Relaxed point defects in MnAl6Si2 (P-62m)

Each is one defect in a periodic cell, named by the atoms that it adds and removes. Nearby atoms may have rearranged, and its site needn't be the most stable one. Unless it was free, the lattice is the bulk crystal's, which may come from another functional.

One Mn vacancy (Al96Mn15Si32, net moment 3.7 μB), relaxed in r2SCAN:
143
Lattice="-6.7402 0 7.0398 0 0 -14.0796 0 -23.3856 0" pbc="T T T"
Si -0.003 -15.572 -12.366
Si -0.008 -7.792 -12.355
Si 0 -3.88 -12.294
Al -1.257 -21.301 -10.752
Al -1.19 -2.172 -10.704
Al -0.847 -17.354 -10.563
Al -1.294 -13.869 -10.563
Mn -0.003 -11.682 -10.561
Al -1.277 -9.488 -10.565
Mn -3.373 -17.52 -10.533
Mn -3.386 -5.878 -10.528
Al -0.836 -5.923 -10.535
Al -1.666 -0.029 -8.986
Si -3.357 -21.462 -8.889
Si -3.366 -1.943 -8.893
Al -2.445 -19.04 -8.81
Al -2.536 -16.023 -8.777
Si -3.373 -13.636 -8.793
Al -1.737 -11.679 -8.807
Si -3.376 -9.74 -8.791
Al -2.506 -7.354 -8.76
Al -2.485 -4.324 -8.838
Al -1.483 -21.388 -7.04
Al -4.604 -19.791 -7.04
Mn -3.384 -17.569 -7.04
Al -0.884 -17.369 -7.04
Al -4.652 -15.364 -7.04
Al -1.303 -13.842 -7.04
Al -4.219 -11.678 -7.04
Mn 0 -11.678 -7.04
Al -1.266 -9.495 -7.04
Al -4.65 -8.02 -7.04
Mn -3.376 -5.801 -7.04
Al -0.845 -5.81 -7.04
Al -4.605 -3.577 -7.04
Al -1.34 -2.133 -7.04
Al -3.814 -0.049 -7.04
Mn -0.039 -0.01 -7.04
Al -5.878 -21.979 -5.589
Al -5.899 -1.437 -5.58
Al -2.445 -19.04 -5.269
Al -5.113 -17.54 -5.295
Al -2.536 -16.023 -5.303
Si -3.373 -13.636 -5.286
Al -5.878 -13.186 -5.279
Al -1.737 -11.679 -5.272
Al -5.882 -10.182 -5.284
Si -3.376 -9.74 -5.288
Al -2.506 -7.354 -5.319
Al -5.124 -5.843 -5.304
Si -3.357 -21.462 -5.191
Si -6.712 -19.521 -5.16
Al -2.485 -4.324 -5.241
Si -3.366 -1.943 -5.186
Al -1.666 -0.029 -5.094
Mn -6.732 -0.011 -3.729
Al -4.608 -19.732 -3.557
Mn -3.386 -5.878 -3.551
Al -4.287 -0.011 -3.633
Mn -3.373 -17.52 -3.546
Al -0.847 -17.354 -3.517
Al -4.649 -15.35 -3.516
Al -1.294 -13.869 -3.517
Al -4.209 -11.682 -3.52
Mn -0.003 -11.682 -3.519
Al -1.277 -9.488 -3.515
Al -4.662 -8.04 -3.526
Al -0.836 -5.923 -3.544
Al -4.7 -3.688 -3.543
Al -1.19 -2.172 -3.376
Al -1.257 -21.301 -3.327
Al -5.942 -21.928 -1.857
Al -2.478 -19.041 -1.903
Al -2.516 -4.344 -1.89
Si -3.398 -21.472 -1.831
Si -6.732 -15.583 -1.753
Al -5.879 -13.189 -1.762
Al -1.745 -11.688 -1.755
Al -5.876 -10.175 -1.766
Si -3.373 -9.732 -1.754
Al -2.503 -7.332 -1.75
Si 0 -3.88 -1.786
Si -3.396 -1.926 -1.843
Al -5.914 -1.451 -1.836
Al -5.077 -17.596 -1.743
Al -2.506 -16.057 -1.727
Si -0.003 -15.572 -1.714
Si -3.378 -13.66 -1.749
Si -6.732 -7.78 -1.735
Si -0.008 -7.792 -1.725
Al -5.093 -5.817 -1.737
Si -6.724 -3.87 -1.694
Al -1.674 -0.017 -1.478
Si -6.705 -19.533 -1.275
Al -4.245 -23.367 0
Al -1.382 -20.896 0
Al -4.343 -19.864 0
Al -0.804 -17.686 0
Mn -3.303 -17.611 0
Al -4.623 -15.408 0
Al -1.277 -13.871 0
Al -4.214 -11.685 0
Mn -0.004 -11.685 0
Al -1.273 -9.501 0
Al -4.617 -8.003 0
Mn -3.328 -5.789 0
Al -0.831 -5.746 0
Al -4.52 -3.568 0
Al -1.477 -2.476 0
Si -6.705 -19.533 1.275
Al -1.674 -0.017 1.478
Al -5.077 -17.596 1.743
Al -2.506 -16.057 1.727
Si -3.378 -13.66 1.749
Si -6.732 -7.78 1.735
Al -5.093 -5.817 1.737
Si -6.724 -3.87 1.694
Si -3.398 -21.472 1.831
Si -6.732 -15.583 1.753
Al -5.879 -13.189 1.762
Al -1.745 -11.688 1.755
Al -5.876 -10.175 1.766
Si -3.373 -9.732 1.754
Al -2.503 -7.332 1.75
Si -3.396 -1.926 1.843
Al -5.914 -1.451 1.836
Al -5.942 -21.928 1.857
Al -2.478 -19.041 1.903
Al -2.516 -4.344 1.89
Al -4.649 -15.35 3.516
Al -4.209 -11.682 3.52
Al -4.662 -8.04 3.526
Al -4.7 -3.688 3.543
Al -4.608 -19.732 3.557
Al -4.287 -0.011 3.633
Mn -6.732 -0.011 3.729
Si -6.712 -19.521 5.16
Al -5.113 -17.54 5.295
Al -5.878 -13.186 5.279
Al -5.882 -10.182 5.284
Al -5.124 -5.843 5.304
Al -5.878 -21.979 5.589
Al -5.899 -1.437 5.58

One Al vacancy (Al95Mn16Si32, net moment 2 μB), relaxed in r2SCAN:
143
Lattice="-6.7402 0 7.0398 0 0 -14.0796 0 -23.3856 0" pbc="T T T"
Al -1.116 -21.105 -10.699
Al -1.114 -2.28 -10.691
Al -0.829 -17.459 -10.587
Al -1.27 -13.878 -10.563
Al -1.275 -9.507 -10.561
Al -0.826 -5.927 -10.585
Al -1.703 -23.383 -8.989
Si -3.276 -21.356 -9.017
Si -3.269 -2.034 -9.025
Al -2.454 -18.976 -8.891
Al -2.45 -4.414 -8.892
Al -5.084 -17.529 -8.767
Al -2.506 -16.026 -8.8
Si -0.003 -15.574 -8.791
Si -3.366 -13.635 -8.788
Al -1.727 -11.694 -8.8
Si -3.365 -9.756 -8.788
Si -0.002 -7.805 -8.787
Al -2.507 -7.365 -8.797
Mn -0.084 -23.377 -7.04
Al -1.396 -21.279 -7.04
Al -4.318 -19.854 -7.04
Mn -3.34 -17.553 -7.04
Al -0.84 -17.512 -7.04
Al -4.615 -15.346 -7.04
Al -1.254 -13.882 -7.04
Mn -6.734 -11.686 -7.04
Al -4.208 -11.693 -7.04
Al -1.257 -9.504 -7.04
Al -4.627 -8.029 -7.04
Al -0.837 -5.87 -7.04
Mn -3.343 -5.833 -7.04
Al -4.313 -3.523 -7.04
Al -1.408 -2.082 -7.04
Al -5.747 -21.798 -5.563
Al -5.744 -1.585 -5.566
Si -6.738 -19.458 -5.362
Si -6.735 -3.922 -5.365
Al -5.084 -17.529 -5.314
Al -2.506 -16.026 -5.281
Si -6.729 -15.575 -5.311
Si -0.003 -15.574 -5.29
Si -3.366 -13.635 -5.293
Al -5.868 -13.186 -5.276
Al -1.727 -11.694 -5.281
Al -5.867 -10.191 -5.275
Si -3.365 -9.756 -5.293
Si -6.722 -7.804 -5.303
Si -0.002 -7.805 -5.294
Al -2.507 -7.365 -5.284
Al -5.08 -5.854 -5.303
Al -2.454 -18.976 -5.19
Al -2.45 -4.414 -5.189
Al -1.703 -23.383 -5.092
Si -3.276 -21.356 -5.064
Si -3.269 -2.034 -5.056
Mn -6.717 0.001 -3.835
Al -4.256 -0.003 -3.681
Al -4.702 -19.634 -3.527
Mn -3.383 -17.483 -3.498
Al -0.829 -17.459 -3.493
Al -4.656 -15.328 -3.515
Al -1.27 -13.878 -3.518
Mn -6.737 -11.687 -3.522
Al -4.204 -11.692 -3.524
Al -1.275 -9.507 -3.52
Al -4.646 -8.063 -3.513
Mn -3.374 -5.912 -3.494
Al -0.826 -5.927 -3.495
Al -4.691 -3.752 -3.521
Al -1.116 -21.105 -3.382
Al -1.114 -2.28 -3.39
Si -3.492 -21.391 -1.893
Si -3.495 -2.003 -1.875
Al -5.966 -21.938 -1.826
Al -2.516 -19.02 -1.796
Si -3.366 -13.633 -1.755
Al -5.868 -13.187 -1.772
Al -1.726 -11.694 -1.759
Al -5.87 -10.192 -1.772
Si -3.367 -9.761 -1.76
Al -2.51 -4.371 -1.791
Al -5.964 -1.438 -1.812
Al -2.004 -0.003 -1.826
Si -6.729 -19.495 -1.712
Al -5.113 -17.528 -1.722
Al -2.498 -16.013 -1.733
Al -2.492 -7.384 -1.733
Al -5.11 -5.861 -1.727
Si -6.723 -3.889 -1.72
Al -4.304 -23.352 -0.001
Mn -0.276 -23.382 -0.001
Al -1.523 -21.15 -0.001
Al -4.622 -19.735 -0.001
Mn -3.357 -17.544 -0.001
Al -0.845 -17.544 -0.001
Al -4.619 -15.328 -0.001
Al -1.258 -13.871 -0.001
Mn -6.729 -11.688 -0.001
Al -4.204 -11.69 -0.001
Al -1.261 -9.509 -0.001
Al -4.62 -8.065 -0.001
Mn -3.353 -5.858 -0.001
Al -0.835 -5.851 -0.001
Al -4.628 -3.665 -0.001
Al -1.519 -2.231 -0.001
Si -6.729 -19.495 1.711
Al -5.113 -17.528 1.721
Al -2.498 -16.013 1.731
Al -2.492 -7.384 1.732
Al -5.11 -5.861 1.726
Si -6.723 -3.889 1.718
Al -5.966 -21.938 1.824
Al -2.516 -19.02 1.795
Si -3.366 -13.633 1.753
Al -5.868 -13.187 1.771
Al -1.726 -11.694 1.758
Al -5.87 -10.192 1.77
Si -3.367 -9.761 1.759
Al -2.51 -4.371 1.79
Al -5.964 -1.438 1.811
Al -2.004 -0.003 1.824
Si -3.492 -21.391 1.891
Si -3.495 -2.003 1.874
Al -4.702 -19.634 3.525
Mn -3.383 -17.483 3.496
Al -4.656 -15.328 3.513
Mn -6.737 -11.687 3.521
Al -4.204 -11.692 3.523
Al -4.646 -8.063 3.512
Mn -3.374 -5.912 3.492
Al -4.691 -3.752 3.519
Al -4.256 -0.003 3.679
Mn -6.717 0.001 3.834
Si -6.729 -15.575 5.31
Al -5.868 -13.186 5.275
Al -5.867 -10.191 5.274
Si -6.722 -7.804 5.301
Al -5.08 -5.854 5.302
Si -6.738 -19.458 5.361
Si -6.735 -3.922 5.364
Al -5.747 -21.798 5.561
Al -5.744 -1.585 5.564

One Si vacancy (Al96Mn16Si31, net moment 2.6 μB), relaxed in r2SCAN:
143
Lattice="-6.7402 0 7.0398 0 0 -14.0796 0 -23.3856 0" pbc="T T T"
Mn -0.012 -23.325 -13.762
Si -0.009 -7.802 -12.32
Si -0.025 -3.956 -12.32
Mn -0.012 -23.325 -10.877
Al -1.301 -2.236 -10.65
Al -1.395 -21.14 -10.645
Mn -3.313 -17.547 -10.595
Al -1.305 -13.877 -10.551
Mn -0.003 -11.7 -10.563
Al -1.28 -9.51 -10.561
Al -0.8 -17.431 -10.511
Mn -3.377 -5.861 -10.546
Al -0.851 -5.87 -10.547
Al -1.712 -23.381 -8.952
Si -3.366 -21.447 -8.799
Al -2.487 -19.031 -8.796
Al -2.511 -16.06 -8.757
Si -3.371 -13.665 -8.778
Al -1.732 -11.702 -8.792
Si -3.372 -9.758 -8.793
Si -0.007 -7.8 -8.8
Al -2.511 -7.364 -8.792
Al -2.508 -4.341 -8.799
Si -0.005 -3.864 -8.796
Si -3.374 -1.933 -8.782
Al -1.214 -21.192 -7.117
Al -4.562 -19.765 -7.058
Al -1.258 -2.157 -7.118
Mn -3.386 -17.567 -6.998
Al -0.833 -17.558 -7.04
Al -4.665 -15.385 -7.016
Al -1.272 -13.88 -7.033
Al -4.212 -11.699 -7.038
Al -1.266 -9.503 -7.038
Al -4.65 -8.043 -7.042
Mn -3.378 -5.853 -7.048
Al -0.849 -5.855 -7.04
Al -4.634 -3.67 -7.047
Al -4.164 -23.308 -6.92
Al -1.646 -23.377 -5.28
Al -5.829 -21.46 -5.28
Si -3.268 -21.441 -5.28
Al -2.444 -19.064 -5.28
Al -5.192 -17.656 -5.28
Al -2.491 -16.039 -5.28
Si -6.719 -15.585 -5.28
Si -3.371 -13.654 -5.28
Al -5.873 -13.193 -5.28
Al -1.735 -11.692 -5.28
Al -5.878 -10.192 -5.28
Si -3.377 -9.751 -5.28
Si -0.006 -7.793 -5.28
Al -2.517 -7.351 -5.28
Al -5.099 -5.872 -5.28
Al -2.491 -4.368 -5.28
Si -0.004 -3.88 -5.28
Si -3.279 -1.947 -5.28
Al -5.746 -1.681 -5.28
Al -4.164 -23.308 -3.639
Mn -3.386 -17.567 -3.562
Al -4.562 -19.765 -3.501
Al -0.833 -17.558 -3.519
Al -4.665 -15.385 -3.544
Al -1.272 -13.88 -3.526
Al -4.212 -11.699 -3.521
Al -1.266 -9.503 -3.522
Al -4.65 -8.043 -3.518
Mn -3.378 -5.853 -3.511
Al -0.849 -5.855 -3.52
Al -4.634 -3.67 -3.513
Al -1.214 -21.192 -3.442
Al -1.258 -2.157 -3.442
Al -5.879 -1.453 -1.954
Al -5.884 -21.878 -1.919
Si -3.366 -21.447 -1.761
Si -6.724 -19.477 -1.79
Al -2.487 -19.031 -1.764
Al -2.511 -16.06 -1.802
Si -3.371 -13.665 -1.781
Al -5.873 -13.197 -1.756
Al -1.732 -11.702 -1.767
Al -5.877 -10.196 -1.767
Si -3.372 -9.758 -1.767
Si -0.007 -7.8 -1.76
Al -2.511 -7.364 -1.768
Al -5.121 -5.846 -1.758
Al -2.508 -4.341 -1.761
Si -0.005 -3.864 -1.763
Si -3.374 -1.933 -1.778
Al -5.064 -17.547 -1.731
Si -6.728 -15.591 -1.707
Al -1.712 -23.381 -1.608
Mn -6.736 -23.378 -0.102
Al -4.256 -0.039 -0.072
Al -4.594 -19.734 -0.002
Mn -3.313 -17.547 0.035
Al -0.8 -17.431 -0.049
Al -4.599 -15.349 0.005
Al -1.305 -13.877 -0.009
Mn -6.735 -11.69 0.005
Al -4.206 -11.688 -0.006
Mn -0.003 -11.7 0.003
Al -1.28 -9.51 0.001
Al -4.649 -8.043 0
Mn -3.377 -5.861 -0.013
Al -0.851 -5.87 -0.013
Al -4.659 -3.665 -0.025
Al -1.395 -21.14 0.085
Al -1.301 -2.236 0.09
Al -5.923 -21.934 1.76
Si -3.48 -21.402 1.76
Si -6.704 -19.505 1.76
Al -2.357 -19.076 1.76
Al -5.084 -17.55 1.76
Al -2.465 -16.009 1.76
Si -6.725 -15.596 1.76
Si -3.367 -13.644 1.76
Al -5.867 -13.202 1.76
Al -1.738 -11.693 1.76
Al -5.869 -10.185 1.76
Si -3.368 -9.748 1.76
Al -2.513 -7.351 1.76
Al -5.111 -5.836 1.76
Al -2.536 -4.377 1.76
Si -3.456 -2.002 1.76
Al -5.936 -1.467 1.76
Al -2.01 -0.002 1.76
Al -4.594 -19.734 3.522
Al -4.599 -15.349 3.515
Mn -6.735 -11.69 3.515
Al -4.206 -11.688 3.525
Al -4.649 -8.043 3.519
Al -4.659 -3.665 3.545
Mn -6.736 -23.378 3.621
Al -4.256 -0.039 3.591
Si -6.728 -15.591 5.227
Si -6.724 -19.477 5.31
Al -5.064 -17.547 5.251
Al -5.873 -13.197 5.276
Al -5.877 -10.196 5.287
Al -5.121 -5.846 5.278
Al -5.884 -21.878 5.439
Al -5.879 -1.453 5.474
